Relaxed point defects in TaW7 (Im-3m)

Each is one defect in a periodic cell, named by the atoms that it adds and removes. Nearby atoms may have rearranged, and its site needn't be the most stable one. Unless it was free, the lattice is the bulk crystal's, which may come from another functional.

One interstitial N atom (NTa8W56), relaxed in r2SCAN with the lattice free:
65
Lattice="6.4204 6.3606 -6.3606 6.4204 6.3579 6.3579 6.4204 -6.3578 -6.3578" pbc="T T T"
W 11.236 1.59 -7.965
W 9.632 -0.009 -6.383
W 9.632 3.19 -6.385
W 12.843 3.174 -6.38
Ta 12.887 6.333 -6.35
W 16.053 6.346 -6.363
Ta 19.218 6.333 -6.35
W 8.004 -4.772 -4.786
W 8.033 -1.604 -4.796
W 4.837 1.589 -4.785
W 8.042 1.588 -4.797
W 11.223 1.588 -4.797
W 14.428 1.589 -4.785
W 8.033 4.779 -4.796
W 11.232 4.779 -4.796
W 14.453 4.757 -4.774
W 6.422 -3.182 -3.193
W 6.468 -0.021 -3.215
W 9.632 -0.01 -3.204
W 12.797 -0.021 -3.215
Ta 3.212 3.153 -3.17
W 6.471 3.207 -3.224
Ta 9.632 3.193 -3.21
W 12.794 3.207 -3.224
W 16.053 6.345 -3.19
W 6.422 6.363 -3.191
W 9.632 6.368 -3.208
W 12.843 6.363 -3.191
W 4.84 -1.589 -1.603
W 8.042 -1.604 -1.606
N 3.212 1.568 -1.585
W 5.128 1.607 -1.624
W 8.079 1.584 -1.601
W 11.186 1.584 -1.601
W 14.136 1.607 -1.624
W 4.837 4.768 -1.606
W 8.042 4.78 -1.605
W 11.223 4.78 -1.605
W 14.428 4.768 -1.606
W 8.029 7.948 -1.607
W 11.236 7.948 -1.607
W 14.449 7.948 -1.607
W 3.212 0.013 -0.03
W 3.212 3.17 -0.02
W 6.468 3.198 0.004
W 9.632 3.187 -0.007
W 12.797 3.198 0.004
Ta 6.422 6.359 -0.018
W 9.632 6.366 -0.008
Ta 12.843 6.359 -0.018
W 9.632 9.531 -0.004
W 12.843 9.532 -0.022
W 4.84 1.586 1.572
W 8.042 1.589 1.587
W 11.223 1.589 1.587
W 4.811 4.754 1.562
W 8.033 4.779 1.587
W 11.232 4.779 1.587
W 11.232 11.115 1.584
Ta 3.212 3.167 3.155
W 6.422 3.176 3.165
Ta 9.632 3.186 3.173
W 9.632 6.36 3.171
W 4.803 4.753 4.752
W 8.004 4.769 4.755
